Relaxed point defects in CuInMg2Se4 (I-42m)

Each is one defect in a periodic cell, named by the atoms that it adds and removes. Nearby atoms may have rearranged, and its site needn't be the most stable one. Unless it was free, the lattice is the bulk crystal's, which may come from another functional.

Se in place of one Mg atom (Cu6In6Mg11Se25, charge -2), loosely relaxed in r2SCAN+rVV10:
48
Lattice="2.9329 -8.7987 -5.8411 2.9329 8.7987 -5.8411 8.7987 -2.9329 5.8411" pbc="T T T"
Mg 5.879 -2.838 -8.762
Se 5.406 1.471 -8.282
Se 4.341 -4.252 -7.282
Se 7.529 -1.611 -7.256
Se 3.611 1.407 -6.518
In 5.93 0.072 -6.011
In 5.859 -5.87 -5.889
Cu 8.894 -2.972 -5.798
Se 4.401 -7.478 -4.55
Se 13.267 -4.326 -4.496
Se 4.445 -1.562 -4.473
Se 7.444 1.576 -4.487
Se 7.422 -4.343 -4.446
Se 10.261 -1.537 -4.384
Se 4.366 4.488 -4.405
Mg 3.006 -0.006 -3.051
Mg 5.86 -8.811 -2.976
Mg 8.799 0.007 -2.986
Mg 5.874 2.959 -3.028
Mg 8.759 -5.887 -2.937
Mg 5.853 -2.995 -2.91
Mg 11.925 -2.813 -2.878
Se 4.411 -4.516 -1.548
Se 10.345 -4.475 -1.528
Se 1.455 -1.393 -1.543
Se 7.285 -1.39 -1.482
Se 4.503 1.424 -1.531
Se 10.295 1.479 -1.512
Se 7.269 4.481 -1.5
Se 10.289 -10.318 -1.416
Se 7.245 -7.277 -1.443
Cu 5.862 -5.729 -0.092
In 3.038 -2.929 -0.139
In 8.85 -2.92 -0.064
Cu 0.056 -0.04 -0.108
Cu 5.869 0.012 -0.078
In 8.782 2.965 -0.042
In 8.845 -8.704 0.07
Cu 11.635 -5.81 0.053
Cu 11.42 0.375 0.295
Se 7.317 -4.453 1.388
Se 4.513 -1.383 1.379
Se 7.237 1.417 1.379
Se 10.465 -7.338 1.471
Se 10.177 -1.346 1.568
Mg 8.91 -5.899 2.803
Mg 5.903 -2.915 2.869
Mg 8.698 0.102 3.019

Se in place of one Mg atom (Cu6In6Mg11Se25, charge +1, atomic moments summing to 0.7 μB), relaxed in r2SCAN+rVV10:
48
Lattice="2.9329 -8.7987 -5.8411 2.9329 8.7987 -5.8411 8.7987 -2.9329 5.8411" pbc="T T T"
Mg 5.845 -2.9 -8.781
Se 6.252 2.514 -8.398
Se 4.304 -4.304 -7.322
Se 7.385 -1.516 -7.289
Se 4.215 1.528 -7.137
In 5.887 -5.811 -5.935
Cu 8.771 -2.916 -5.848
In 5.871 -0.043 -5.795
Cu 8.844 2.913 -5.783
In 5.775 5.924 -5.787
Se 4.371 -7.519 -4.616
Se 7.391 -4.331 -4.434
Se 13.262 -4.309 -4.449
Se 4.284 -1.574 -4.426
Se 10.172 -1.52 -4.44
Se 7.392 1.527 -4.41
Se 4.298 4.327 -4.394
Mg 8.798 -5.872 -2.951
Mg 5.851 -2.943 -2.967
Mg 11.715 -2.916 -2.987
Mg 11.749 2.865 -2.951
Mg 5.866 -8.788 -2.926
Mg 2.936 -0.003 -2.935
Mg 8.766 -0.03 -2.918
Mg 5.867 2.933 -2.926
Mg 8.774 5.852 -2.938
Se 10.297 -10.309 -1.485
Se 7.249 -7.238 -1.451
Se 10.334 -4.455 -1.459
Se 1.377 -1.411 -1.481
Se 4.474 1.385 -1.453
Se 10.297 1.397 -1.453
Se 7.221 -1.428 -1.434
Se 7.231 4.486 -1.439
Se 4.539 -4.409 -1.273
In 8.79 -8.779 -0.015
Cu 11.654 -5.897 -0.032
In 8.776 -2.947 -0.013
Cu 5.859 -0.004 -0.011
In 8.773 2.949 -0.026
Cu 11.628 0.061 0.051
Se 10.372 -7.28 1.387
Se 4.466 -1.39 1.414
Se 10.318 -1.416 1.422
Se 7.249 1.399 1.393
Se 7.28 -4.484 1.45
Mg 8.78 0.009 2.88
Cu 8.73 -2.963 5.711

Se in place of one Mg atom (Cu6In6Mg11Se25, charge -1, atomic moments summing to 0.7 μB), relaxed in r2SCAN+rVV10:
48
Lattice="2.9329 -8.7987 -5.8411 2.9329 8.7987 -5.8411 8.7987 -2.9329 5.8411" pbc="T T T"
Mg 5.873 -2.861 -8.77
Se 5.413 1.554 -8.326
Se 4.344 -4.268 -7.288
Se 7.493 -1.562 -7.286
Se 3.687 1.424 -6.569
In 5.877 -5.859 -5.89
In 5.957 0.071 -5.941
Cu 8.868 -2.939 -5.832
Se 4.418 -7.466 -4.546
Se 7.433 -4.326 -4.455
Se 13.274 -4.312 -4.472
Se 4.419 -1.55 -4.459
Se 7.46 1.599 -4.478
Se 10.234 -1.52 -4.402
Se 4.369 4.452 -4.415
Mg 5.903 -8.799 -2.995
Mg 2.987 -0.004 -3.01
Mg 8.782 0.002 -2.97
Mg 5.88 2.953 -3
Mg 8.779 -5.867 -2.938
Mg 5.845 -3.01 -2.924
Mg 11.866 -2.816 -2.91
Se 4.388 -4.547 -1.565
Se 10.358 -4.476 -1.484
Se 1.438 -1.402 -1.525
Se 7.262 -1.402 -1.484
Se 4.503 1.42 -1.517
Se 10.287 1.478 -1.506
Se 7.269 4.494 -1.493
Se 10.299 -10.333 -1.415
Se 7.267 -7.267 -1.446
Cu 5.862 -5.717 -0.115
In 3.031 -2.94 -0.144
In 8.818 -2.922 -0.059
Cu 0.065 -0.029 -0.083
Cu 5.869 0.01 -0.069
In 8.847 -8.719 0.047
In 8.773 2.98 -0.021
Cu 11.661 -5.851 0.069
Cu 11.41 0.362 0.291
Se 7.313 -4.472 1.388
Se 4.517 -1.408 1.367
Se 7.239 1.416 1.382
Se 10.467 -7.369 1.483
Se 10.186 -1.36 1.551
Mg 8.908 -5.905 2.808
Mg 5.91 -2.923 2.867
Mg 8.698 0.086 3.012

Se in place of one In atom (Cu6In5Mg12Se25, charge +1), relaxed in r2SCAN+rVV10:
48
Lattice="2.9329 -8.7987 -5.8411 2.9329 8.7987 -5.8411 8.7987 -2.9329 5.8411" pbc="T T T"
Mg 5.853 -2.942 -8.733
Mg 8.806 -0.005 -8.735
Se 4.322 -4.358 -7.263
Se 7.48 -1.62 -7.182
Se 4.272 1.639 -7.186
Se 5.873 -0.004 -5.867
In 5.867 -5.902 -5.842
Cu 8.885 -2.987 -5.817
Cu 2.945 8.79 -5.83
Se 4.279 -1.581 -4.492
Se 7.442 1.587 -4.513
Se 4.327 -7.425 -4.387
Se 7.412 -4.352 -4.425
Se 13.286 -4.319 -4.388
Se 10.23 -1.549 -4.39
Se 4.318 4.357 -4.418
Mg 5.886 -2.93 -2.961
Mg 2.915 0.015 -2.955
Mg 8.785 -0.018 -2.95
Mg 5.834 2.926 -2.952
Mg 2.964 -5.865 -2.901
Mg 8.802 -5.877 -2.927
Mg 11.757 -2.935 -2.878
Se 7.234 -1.379 -1.452
Se 4.468 1.378 -1.459
Se 10.295 1.411 -1.458
Se 7.269 4.431 -1.457
Se 10.339 -10.355 -1.415
Se 7.279 -7.267 -1.419
Se 10.323 -4.473 -1.429
Se 4.481 -4.427 -1.446
Se 1.402 -1.381 -1.442
In 8.819 -8.807 0.002
Cu 11.69 -5.91 -0.002
Cu 5.905 -5.818 -0.026
In 2.935 -2.904 -0.003
In 8.77 -2.926 -0.028
Cu 5.847 0.003 0.001
Cu 11.649 0.058 0.021
In 8.798 2.933 0.039
Se 7.256 -4.465 1.435
Se 4.467 -1.384 1.438
Se 10.293 -1.388 1.42
Se 7.248 1.383 1.424
Se 10.343 -7.272 1.46
Mg 8.801 -5.857 2.929
Mg 5.858 -2.922 2.924
Mg 8.769 -0.006 2.93

Cu in place of one Se atom (Cu7In6Mg12Se23, charge +3), loosely relaxed in r2SCAN+rVV10:
48
Lattice="2.9329 -8.7987 -5.8411 2.9329 8.7987 -5.8411 8.7987 -2.9329 5.8411" pbc="T T T"
Mg 5.794 -3.082 -8.955
Mg 9.114 -0.356 -8.363
Mg 5.553 3.253 -8.397
Cu 5.573 -0.275 -8.341
Se 4.295 -4.302 -7.278
Se 7.243 -1.638 -7.31
Se 4.262 1.419 -7.302
In 6.276 -5.467 -6.215
Cu 2.957 -2.839 -5.872
Cu 8.866 -3.051 -5.82
In 5.859 -0.003 -5.633
Se 10.143 -1.472 -4.529
Se 7.491 1.555 -4.463
Se 4.398 4.277 -4.493
Se 13.237 -4.294 -4.425
Se 4.279 -1.541 -4.358
Se 7.439 -4.27 -4.334
Mg 8.841 -5.92 -2.954
Mg 11.531 -2.944 -3.033
Mg 5.956 2.92 -2.994
Mg 5.839 -2.885 -2.881
Mg 8.827 0.014 -2.929
Mg 2.932 0.082 -2.919
Se 10.346 -10.254 -1.464
Se 10.321 -4.492 -1.462
Se 7.29 -1.364 -1.457
Se 10.403 1.462 -1.536
Se 7.286 4.521 -1.519
Se 7.277 -7.218 -1.425
Se 4.512 -4.446 -1.383
Se 1.462 -1.348 -1.414
Se 4.578 1.392 -1.44
Cu 11.385 5.566 -0.37
In 8.816 -2.918 -0.051
In 8.782 2.913 -0.131
In 8.852 -8.73 0.022
Cu 5.926 -5.825 0.015
In 2.989 -2.868 0.044
Cu 5.992 0.031 0.002
Cu 11.628 0.13 0.006
Se 10.421 -7.212 1.394
Se 7.299 -4.43 1.393
Se 10.383 -1.385 1.36
Se 4.521 -1.298 1.403
Se 7.346 1.424 1.398
Mg 8.873 -5.758 2.854
Mg 5.938 -2.885 2.852
Mg 8.861 -0.024 2.85

Cu in place of one Se atom (Cu7In6Mg12Se23, charge -1), loosely relaxed in r2SCAN+rVV10:
48
Lattice="2.9329 -8.7987 -5.8411 2.9329 8.7987 -5.8411 8.7987 -2.9329 5.8411" pbc="T T T"
Cu 5.999 0.084 -8.814
Mg 5.853 -3.014 -8.717
Se 7.415 -1.428 -7.373
Se 4.343 1.53 -7.312
Se 4.439 -4.427 -7.164
Cu 2.979 -2.99 -5.877
Cu 8.896 -2.865 -5.899
In 5.865 0.007 -5.791
In 5.78 -6.139 -5.43
Cu 3.178 -8.374 -5.334
Se 7.514 -4.208 -4.489
Se 10.232 -1.464 -4.46
Se 4.342 4.319 -4.453
Se 13.258 -4.387 -4.421
Se 4.314 -1.54 -4.404
Se 7.435 1.585 -4.446
Mg 5.595 -8.505 -3.424
Mg 3.057 -6.172 -3.349
Mg 8.768 -5.809 -2.982
Mg 5.921 -2.965 -2.973
Mg 11.703 -2.949 -2.964
Mg 2.973 0.027 -2.857
Mg 8.796 0.012 -2.947
Mg 5.868 2.945 -2.923
Se 7.178 -7.278 -1.6
Se 4.405 -4.557 -1.629
Se 10.34 1.411 -1.456
Se 7.312 4.484 -1.468
Se 10.357 -4.5 -1.438
Se 7.264 -1.395 -1.44
Se 4.497 1.448 -1.432
Se 10.447 -10.318 -1.28
Se 1.374 -1.246 -1.267
In 8.778 -8.679 -0.077
Cu 5.864 -5.832 -0.132
In 2.961 -2.986 -0.092
In 8.821 -2.935 -0.03
Cu 5.797 -0.037 -0.028
Cu 11.694 0.007 0.01
In 8.729 2.857 0.038
Se 10.352 -7.242 1.445
Se 7.255 -4.458 1.402
Se 4.403 -1.41 1.423
Se 10.341 -1.412 1.437
Se 7.209 1.308 1.47
Mg 8.84 -5.771 2.984
Mg 5.936 -2.856 2.957
Mg 8.855 0.031 2.991

Cu in place of one Se atom (Cu7In6Mg12Se23, charge -3), loosely relaxed in r2SCAN+rVV10:
48
Lattice="2.9329 -8.7987 -5.8411 2.9329 8.7987 -5.8411 8.7987 -2.9329 5.8411" pbc="T T T"
Cu 5.951 0.087 -8.85
Mg 5.861 -2.973 -8.819
Se 4.356 -4.308 -7.312
Se 7.383 -1.487 -7.32
Se 4.299 1.504 -7.283
Cu 8.915 -2.906 -5.782
In 5.843 -0.012 -5.794
Cu 2.924 3.035 -5.791
Cu 8.821 2.952 -5.768
In 5.603 -6.211 -5.719
Cu 3.689 -8 -5.226
Se 7.399 -4.36 -4.615
Se 10.263 -1.434 -4.457
Se 4.407 4.406 -4.49
Se 13.239 -4.321 -4.439
Se 4.293 -1.578 -4.398
Se 7.407 1.54 -4.386
Mg 5.582 -8.593 -3.288
Mg 3.069 -6.149 -3.244
Mg 8.653 -5.871 -3.013
Mg 5.901 -3.084 -3.021
Mg 11.647 -2.961 -2.965
Mg 2.941 0.02 -2.879
Mg 8.821 -0.029 -2.927
Mg 5.863 3.016 -2.95
Se 6.967 -7.169 -1.631
Se 4.566 -4.761 -1.64
Se 10.275 -4.551 -1.468
Se 7.225 -1.461 -1.475
Se 4.559 1.406 -1.52
Se 10.32 1.439 -1.433
Se 7.327 4.497 -1.445
Se 10.717 -10.459 -1.216
Se 1.263 -0.99 -1.224
In 3.041 -2.879 -0.367
In 8.871 -8.651 -0.324
Cu 11.693 -5.961 0.002
In 8.787 -2.967 -0.03
Cu 5.728 -0.114 -0.015
In 8.702 2.858 0.105
Se 10.349 -1.407 1.366
Se 7.273 -4.45 1.488
Se 4.422 -1.434 1.534
Se 7.161 1.253 1.479
Se 10.337 -7.236 1.562
Mg 8.835 -0.026 2.972
Mg 8.904 -5.718 3.092
Mg 6.009 -2.797 3.07

Cu in place of one Se atom (Cu7In6Mg12Se23, charge -2, atomic moments summing to 0.6 μB), loosely relaxed in r2SCAN+rVV10:
48
Lattice="2.9329 -8.7987 -5.8411 2.9329 8.7987 -5.8411 8.7987 -2.9329 5.8411" pbc="T T T"
Cu 5.977 0.09 -8.853
Mg 5.844 -2.949 -8.807
Se 4.359 -4.314 -7.314
Se 7.395 -1.482 -7.329
Se 4.298 1.517 -7.282
Cu 8.844 -2.949 -5.813
In 5.859 0.004 -5.803
In 5.597 -6.231 -5.743
Cu 3.669 -8.012 -5.249
Se 7.364 -4.393 -4.586
Se 13.288 -4.28 -4.475
Se 4.357 4.354 -4.463
Se 4.306 -1.57 -4.433
Se 10.199 -1.496 -4.437
Se 7.435 1.565 -4.433
Mg 5.6 -8.565 -3.274
Mg 3.068 -6.141 -3.207
Mg 8.697 -5.867 -3.017
Mg 5.902 -3.041 -3.028
Mg 11.683 -2.97 -2.962
Mg 2.969 0.011 -2.903
Mg 8.801 0.002 -2.926
Mg 5.892 2.99 -2.948
Se 7.105 -7.248 -1.58
Se 4.475 -4.615 -1.593
Se 10.296 -4.539 -1.474
Se 7.233 -1.447 -1.481
Se 4.561 1.405 -1.53
Se 7.318 4.5 -1.451
Se 10.325 1.436 -1.443
Se 10.595 -10.362 -1.214
Se 1.37 -1.128 -1.234
In 8.815 -8.702 -0.111
In 3.002 -2.925 -0.143
Cu 11.709 -5.946 -0.025
Cu 5.898 -5.826 -0.037
In 8.797 -2.959 -0.048
Cu 5.757 -0.092 -0.041
Cu 11.685 0.052 0.028
In 8.728 2.884 0.098
Se 10.326 -1.419 1.396
Se 7.172 1.272 1.444
Se 10.359 -7.24 1.53
Se 7.273 -4.446 1.458
Se 4.435 -1.402 1.509
Mg 5.996 -2.823 3.044
Mg 8.816 0.004 2.957
Mg 8.878 -5.735 3.053

Cu in place of one Mg atom (Cu7In6Mg11Se24, charge -1), relaxed in r2SCAN+rVV10:
48
Lattice="2.9329 -8.7987 -5.8411 2.9329 8.7987 -5.8411 8.7987 -2.9329 5.8411" pbc="T T T"
Mg 5.875 -2.928 -8.758
Se 4.329 -4.323 -7.269
Se 7.401 -1.52 -7.266
Se 4.398 1.618 -7.343
In 5.825 0.048 -5.879
Cu 2.971 2.898 -5.867
Cu 2.969 -8.766 -5.807
In 5.812 -5.902 -5.797
Cu 8.792 -2.924 -5.832
Se 7.396 -4.332 -4.419
Se 13.273 -4.319 -4.409
Se 4.328 -1.535 -4.422
Se 10.206 -1.534 -4.415
Se 7.404 1.539 -4.412
Se 4.325 4.33 -4.416
Se 4.247 -7.334 -4.339
Mg 5.827 -8.763 -2.944
Cu 2.934 -5.867 -2.919
Mg 8.792 -5.86 -2.92
Mg 5.82 -2.981 -2.913
Mg 11.767 -2.886 -2.897
Mg 2.928 -0.019 -2.917
Mg 8.788 -0.014 -2.928
Mg 5.857 2.929 -2.926
Se 4.406 -4.555 -1.503
Se 10.339 -10.337 -1.429
Se 7.268 -7.264 -1.427
Se 10.35 -4.464 -1.434
Se 1.39 -1.404 -1.417
Se 7.243 -1.419 -1.436
Se 4.455 1.399 -1.428
Se 10.332 1.385 -1.431
Se 7.257 4.471 -1.43
In 2.971 -2.985 -0.051
In 8.847 -8.757 0.039
Cu 11.69 -5.893 0.04
Cu 5.839 -5.835 -0.026
In 8.796 -2.943 0
Cu 5.856 -0.007 0
In 8.81 2.938 -0.001
Se 7.265 -4.487 1.435
Se 4.451 -1.396 1.428
Se 10.343 -1.396 1.42
Se 7.262 1.395 1.425
Se 10.418 -7.329 1.503
Mg 8.842 -5.908 2.903
Mg 5.865 -2.925 2.916
Mg 8.805 -0.002 2.925

Cu in place of one In atom (Cu7In5Mg12Se24, charge -2), relaxed in r2SCAN+rVV10:
48
Lattice="2.9329 -8.7987 -5.8411 2.9329 8.7987 -5.8411 8.7987 -2.9329 5.8411" pbc="T T T"
Cu 5.866 -0.002 -11.661
Mg 5.928 -2.873 -8.69
Mg 8.732 -0.058 -8.687
Mg 5.818 2.882 -8.682
Se 4.321 -4.322 -7.271
Se 7.31 -1.446 -7.187
Se 4.424 1.455 -7.189
Cu 8.737 -2.881 -5.898
Cu 2.999 2.886 -5.897
In 5.864 -5.865 -5.844
Cu 2.979 -2.877 -5.776
Cu 5.864 0.003 -5.836
In 11.707 -0.004 -5.803
Cu 8.74 2.878 -5.777
In 5.867 5.846 -5.844
Se 4.417 -1.44 -4.498
Se 7.313 1.442 -4.495
Se 4.333 -7.395 -4.397
Se 7.405 -4.325 -4.414
Se 13.261 -4.334 -4.397
Se 10.189 -1.573 -4.399
Se 4.309 4.339 -4.407
Mg 5.8 -2.872 -2.998
Mg 2.991 -0.058 -2.996
Mg 8.739 0.045 -3.002
Mg 5.911 2.87 -3.009
Mg 8.79 -5.863 -2.919
Mg 11.737 2.916 -2.918
Mg 8.78 5.852 -2.924
Mg 11.794 -2.867 -2.845
Se 10.322 -10.335 -1.429
Se 7.262 -7.265 -1.426
Se 4.494 -4.461 -1.437
Se 10.341 -4.475 -1.433
Se 1.402 -1.386 -1.438
Se 7.264 -1.405 -1.446
Se 4.46 1.401 -1.448
Se 10.329 1.371 -1.44
Se 7.232 4.458 -1.44
In 8.81 -2.925 -0.005
Cu 5.862 -0.005 -0.018
In 8.811 2.944 -0.023
Se 10.358 -7.267 1.432
Se 7.262 -4.478 1.425
Se 4.459 -1.383 1.435
Se 10.345 -1.383 1.429
Se 7.264 1.398 1.423
Mg 8.806 -0.002 2.922

Cu in place of one In atom (Cu7In5Mg12Se24, charge -1, atomic moments summing to 0.9 μB), relaxed in r2SCAN+rVV10:
48
Lattice="2.9329 -8.7987 -5.8411 2.9329 8.7987 -5.8411 8.7987 -2.9329 5.8411" pbc="T T T"
Cu 5.872 0.004 -11.67
Mg 5.897 -2.896 -8.713
Mg 8.751 -0.027 -8.706
Mg 5.854 2.892 -8.697
Se 4.314 -4.324 -7.27
Se 7.293 -1.43 -7.207
Se 4.445 1.431 -7.196
In 5.865 -5.863 -5.852
Cu 8.735 -2.86 -5.9
Cu 3.004 2.868 -5.904
Cu 2.974 -2.882 -5.774
Cu 5.874 -0.001 -5.818
In 11.725 0.005 -5.817
Cu 8.737 2.883 -5.785
Se 4.407 -1.442 -4.501
Se 7.319 1.453 -4.49
Se 4.337 -7.394 -4.407
Se 7.4 -4.314 -4.42
Se 13.267 -4.33 -4.412
Se 10.196 -1.558 -4.397
Se 4.318 4.334 -4.412
Mg 5.808 -2.871 -2.985
Mg 2.985 -0.052 -2.977
Mg 8.737 0.034 -2.98
Mg 5.9 2.874 -2.986
Mg 8.785 -5.863 -2.923
Mg 11.779 -2.907 -2.859
Mg 11.742 2.922 -2.917
Mg 8.786 5.862 -2.924
Se 10.327 -10.335 -1.429
Se 7.261 -7.259 -1.419
Se 4.499 -4.454 -1.434
Se 10.333 -4.485 -1.425
Se 1.402 -1.387 -1.436
Se 7.258 -1.403 -1.436
Se 4.461 1.399 -1.443
Se 10.339 1.363 -1.434
Se 7.226 4.472 -1.434
In 2.938 -2.941 -0.007
In 8.795 -2.937 -0.004
Cu 5.854 -0.007 -0.015
In 8.801 2.936 -0.002
Se 10.36 -7.273 1.445
Se 7.255 -4.483 1.432
Se 4.455 -1.384 1.441
Se 10.346 -1.396 1.422
Se 7.256 1.392 1.423
Mg 8.805 -0.004 2.92

Mg in place of one Se atom (Cu6In6Mg13Se23, charge +2), relaxed in r2SCAN+rVV10:
48
Lattice="2.9329 -8.7987 -5.8411 2.9329 8.7987 -5.8411 8.7987 -2.9329 5.8411" pbc="T T T"
Mg 5.898 -2.996 -8.682
Mg 8.999 -0.05 -8.517
Mg 5.848 3.153 -8.546
Se 7.387 -1.486 -7.253
Se 4.405 1.537 -7.295
Se 4.388 -4.38 -7.193
Cu 3.028 -2.885 -5.899
Cu 3.012 2.941 -5.871
Cu 8.716 -2.965 -5.825
In 5.895 0.042 -5.747
In 11.707 0.032 -5.729
Cu 8.846 2.993 -5.71
In 5.923 5.871 -5.711
Mg 3.537 -8.197 -5.451
In 5.619 -6.094 -5.521
Se 7.321 -4.38 -4.424
Se 13.419 -4.226 -4.387
Se 4.342 -1.516 -4.388
Se 10.153 -1.548 -4.406
Se 4.353 4.325 -4.386
Se 7.416 1.605 -4.342
Mg 8.836 -5.78 -2.937
Mg 5.939 -2.865 -2.917
Mg 11.73 -2.888 -2.918
Mg 8.825 0.047 -2.889
Mg 3.03 0.1 -2.933
Mg 5.848 2.946 -2.808
Se 10.395 -10.291 -1.387
Se 10.388 -4.44 -1.427
Se 1.455 -1.328 -1.378
Se 7.299 -1.338 -1.396
Se 10.434 1.443 -1.435
Se 7.297 4.547 -1.401
Se 7.333 -7.153 -1.344
Se 4.578 -4.376 -1.337
Se 4.418 1.465 -1.319
Cu 10.784 4.899 -0.967
In 8.865 -2.877 -0.019
Cu 5.944 0.127 -0.027
In 8.829 2.945 -0.033
Se 10.465 -7.253 1.395
Se 10.404 -1.35 1.41
Se 4.503 -1.249 1.426
Se 7.328 1.466 1.445
Se 7.344 -4.394 1.496
Mg 8.897 -5.872 2.865
Mg 5.845 -2.868 2.879
Mg 8.903 0.072 2.89

Mg in place of one Se atom (Cu6In6Mg13Se23, charge +4), relaxed in r2SCAN+rVV10:
48
Lattice="2.9329 -8.7987 -5.8411 2.9329 8.7987 -5.8411 8.7987 -2.9329 5.8411" pbc="T T T"
Mg 5.999 0.091 -9.073
Mg 5.697 -3.23 -8.995
Mg 5.074 3.649 -7.693
Mg 9.526 -0.853 -7.612
Se 4.338 1.253 -7.479
Se 7.105 -1.588 -7.45
Se 4.271 -4.366 -7.221
In 6.29 -5.495 -6.172
Cu 8.824 -3.073 -5.953
Cu 2.954 -2.861 -5.828
In 5.783 -0.087 -5.658
Se 10.142 -1.463 -4.672
Se 4.385 4.282 -4.643
Se 13.139 -4.411 -4.474
Se 7.43 1.512 -4.534
Se 7.472 -4.231 -4.337
Se 4.241 -1.555 -4.305
Mg 11.41 -3.037 -3.108
Mg 5.893 2.897 -3.086
Mg 8.808 -5.962 -2.96
Mg 8.771 -0.034 -3.02
Mg 2.931 0.121 -2.886
Mg 5.819 -2.908 -2.848
Se 10.418 1.44 -1.689
Se 7.275 4.537 -1.657
Se 10.316 -10.228 -1.409
Se 7.304 -7.263 -1.369
Se 10.308 -4.554 -1.446
Se 7.271 -1.349 -1.442
Se 4.614 1.397 -1.418
Se 4.468 -4.386 -1.291
Se 1.47 -1.308 -1.345
In 8.72 2.833 -0.302
Cu 11.344 5.562 -0.322
Cu 11.646 0.066 -0.172
In 8.84 -2.902 -0.088
Cu 5.914 -5.848 -0.009
Cu 5.986 -0.001 0.095
In 8.984 -8.561 0.151
In 3.109 -2.709 0.173
Se 7.305 -4.41 1.346
Se 10.425 -1.365 1.314
Se 7.391 1.438 1.39
Se 10.579 -7.236 1.607
Se 4.435 -1.094 1.623
Mg 8.91 -5.658 2.802
Mg 5.991 -2.822 2.756
Mg 8.868 -0.064 2.851

Mg in place of one Se atom (Cu6In6Mg13Se23, charge -2), loosely relaxed in r2SCAN+rVV10:
48
Lattice="2.9329 -8.7987 -5.8411 2.9329 8.7987 -5.8411 8.7987 -2.9329 5.8411" pbc="T T T"
Mg 5.731 2.503 -8.92
Mg 6.072 -2.925 -8.725
Se 7.495 -1.268 -7.315
Se 4.526 -4.28 -7.191
Se 4.249 1.519 -7.061
Cu 8.872 -2.773 -5.96
Cu 3.057 -2.957 -5.79
In 5.878 -0.022 -5.717
Cu 8.932 2.872 -5.721
Cu 2.993 3.073 -5.651
In 11.915 0.05 -5.575
In 5.882 -6.161 -5.505
Mg 3.505 -8.226 -5.212
Se 7.606 -4.214 -4.497
Se 4.525 4.52 -4.507
Se 13.236 -4.372 -4.381
Se 4.384 -1.591 -4.265
Se 10.258 -1.546 -4.344
Se 7.468 1.534 -4.326
Mg 5.899 3.057 -2.98
Mg 8.849 -5.773 -2.906
Mg 5.87 -3.221 -2.878
Mg 11.652 3.039 -2.87
Mg 5.667 -8.004 -2.815
Mg 11.771 -2.923 -2.811
Mg 8.75 -0.087 -2.84
Mg 2.961 0.038 -2.845
Se 4.871 -5.422 -1.98
Se 10.377 -10.164 -1.452
Se 4.612 1.444 -1.541
Se 7.409 4.594 -1.479
Se 7.168 -1.484 -1.367
Se 1.205 -1.191 -1.356
Se 10.345 1.36 -1.415
Se 10.397 -4.474 -1.319
Se 7.569 -7.229 -1.225
Cu 10.542 5.14 -0.865
In 3.434 -2.88 -0.438
In 8.815 -2.905 0.047
In 8.739 2.863 -0.006
Cu 5.714 -0.039 0.063
Se 7.147 -4.306 1.502
Se 10.356 -1.356 1.476
Se 7.234 1.367 1.455
Se 4.125 -0.995 1.597
Se 10.464 -7.135 1.655
Mg 5.708 -2.528 2.797
Mg 8.961 0.192 2.95

Mg in place of one Se atom (Cu6In6Mg13Se23, charge -4), relaxed in r2SCAN+rVV10:
48
Lattice="2.9329 -8.7987 -5.8411 2.9329 8.7987 -5.8411 8.7987 -2.9329 5.8411" pbc="T T T"
Mg 5.91 -3.246 -8.913
Mg 5.882 -0.077 -8.624
Se 7.729 -1.736 -7.975
Se 4.168 1.544 -7.504
Se 4.381 -4.289 -7.191
Cu 8.694 -2.764 -6.003
Cu 8.876 2.944 -5.715
In 5.72 -6.161 -5.623
In 5.883 -0.407 -5.62
Cu 3.729 -7.871 -5.09
Se 7.387 -4.194 -4.585
Se 10.123 -1.422 -4.595
Se 4.426 4.194 -4.594
Se 13.082 -4.506 -4.26
Se 7.489 1.601 -4.31
Se 3.938 -1.693 -4.011
Mg 5.835 -8.609 -3.545
Mg 2.934 -6.013 -3.25
Mg 8.642 -5.764 -3.016
Mg 11.456 -2.903 -3.045
Mg 8.897 0.065 -2.955
Mg 5.967 3.045 -2.971
Mg 5.81 -3.026 -2.94
Mg 2.848 0.117 -2.685
Se 6.958 -7.135 -1.703
Se 4.597 -4.836 -1.624
Se 7.321 -1.423 -1.519
Se 4.613 1.503 -1.508
Se 10.247 -4.496 -1.429
Se 10.408 1.449 -1.395
Se 7.351 4.564 -1.41
Se 10.742 -10.44 -1.131
Se 1.209 -0.922 -1.011
In 8.782 -8.683 -0.394
In 2.994 -2.958 -0.427
Cu 5.874 -0.026 -0.105
In 8.783 -2.916 0.034
Cu 11.734 -0.108 -0.02
In 8.691 2.831 -0.022
Cu 11.651 -5.921 0.056
Se 4.637 -1.487 1.332
Se 10.172 -7.234 1.473
Se 7.33 -4.445 1.542
Se 10.302 -1.354 1.461
Se 7.189 1.348 1.5
Mg 6.059 -2.76 3.073
Mg 8.805 0.049 3.066
Mg 9.006 -5.658 3.163

Mg in place of one Se atom (Cu6In6Mg13Se23, charge +3, atomic moments summing to 0.5 μB), loosely relaxed in r2SCAN+rVV10:
48
Lattice="2.9329 -8.7987 -5.8411 2.9329 8.7987 -5.8411 8.7987 -2.9329 5.8411" pbc="T T T"
Mg 6.234 0.322 -9.228
Mg 5.774 -3.219 -8.859
Mg 9.579 -0.837 -7.66
Mg 5.092 3.701 -7.723
Se 7.154 -1.473 -7.476
Se 4.404 1.296 -7.522
Se 4.276 -4.413 -7.222
Cu 8.737 -3.024 -5.98
In 5.697 -6.034 -5.69
In 5.805 -0.037 -5.674
Se 10.13 -1.475 -4.656
Se 4.394 4.292 -4.602
Se 7.346 -4.323 -4.483
Se 7.378 1.573 -4.451
Se 13.254 -4.395 -4.44
Se 4.257 -1.563 -4.376
Mg 11.495 -3.021 -3.124
Mg 8.761 -5.881 -3.022
Mg 8.779 -0.004 -3.013
Mg 5.864 -2.935 -2.928
Mg 2.948 0.079 -2.917
Mg 5.799 2.913 -2.929
Se 10.43 1.434 -1.64
Se 7.293 4.543 -1.599
Se 10.31 -4.521 -1.497
Se 7.26 -1.347 -1.477
Se 10.338 -10.24 -1.416
Se 7.325 -7.248 -1.368
Se 1.494 -1.371 -1.375
Se 4.45 1.409 -1.367
Se 4.495 -4.38 -1.312
Cu 11.457 5.617 -0.292
Cu 11.731 0.004 -0.187
In 8.778 2.882 -0.222
Cu 11.758 -5.813 -0.072
In 8.849 -2.876 -0.126
Cu 5.889 -5.874 0.009
Cu 5.937 0.061 -0.016
In 8.985 -8.587 0.145
In 3.129 -2.736 0.189
Se 7.328 -4.411 1.315
Se 10.417 -1.365 1.312
Se 7.347 1.451 1.358
Se 10.572 -7.218 1.574
Se 4.514 -1.141 1.605
Mg 8.882 -5.688 2.797
Mg 6.013 -2.884 2.787
Mg 8.852 -0.008 2.833
